Relaxed point defects in Ir2Si (Pnma)

Each is one defect in a periodic cell, named by the atoms that it adds and removes. Nearby atoms may have rearranged, and its site needn't be the most stable one. Unless it was free, the lattice is the bulk crystal's, which may come from another functional.

One Ir vacancy (Ir31Si16), relaxed in r2SCAN:
47
Lattice="-5.2803 0 7.6708 -5.2803 0 -7.6708 5.2803 -7.9693 0" pbc="T T T"
Ir -0.839 -6.973 -7.106
Si -3.728 -2.982 -6.889
Ir -2.53 -4.993 -6.139
Ir -5.163 -1.017 -5.388
Si -1.043 -6.973 -4.616
Ir -3.495 -3.032 -4.406
Ir -1.747 -4.971 -3.262
Ir -7.027 -1.006 -3.262
Ir -1.82 -0.982 -3.284
Si 1.085 -4.965 -3.05
Si -4.195 -1.012 -3.05
Si -4.158 -5.036 -3.001
Ir -0.106 -6.973 -2.3
Ir -5.398 -3.019 -2.303
Ir -0.118 -2.958 -2.303
Ir -2.769 -6.973 -1.589
Ir 2.499 -6.973 -1.504
Ir -2.747 -2.97 -1.54
Si -1.565 -4.981 -0.763
Si -6.846 -0.996 -0.763
Si -1.501 -0.942 -0.826
Ir 0.829 -4.964 -0.563
Ir -4.418 -4.94 -0.563
Ir -4.451 -1.013 -0.563
Ir -0.845 -6.973 0.575
Ir -6.144 -2.991 0.587
Ir -0.864 -2.986 0.587
Si -3.733 -6.973 0.707
Si 1.551 -6.973 0.776
Si -3.728 -2.995 0.782
Ir -2.53 -0.984 1.532
Ir -2.519 -5.005 1.561
Ir -7.799 -0.972 1.561
Ir -5.163 -4.96 2.283
Ir 0.133 -5.039 2.351
Ir -5.148 -0.938 2.351
Si -1.14 -6.973 3.093
Si -6.366 -2.962 3.062
Si -1.086 -3.015 3.062
Ir -3.533 -6.973 3.254
Ir -3.495 -2.945 3.265
Ir 1.853 -6.973 3.361
Ir -1.82 -4.995 4.387
Si -4.158 -0.941 4.67
Ir -2.747 -3.007 6.13
Si -1.501 -5.035 6.845
Ir -4.418 -1.037 7.108
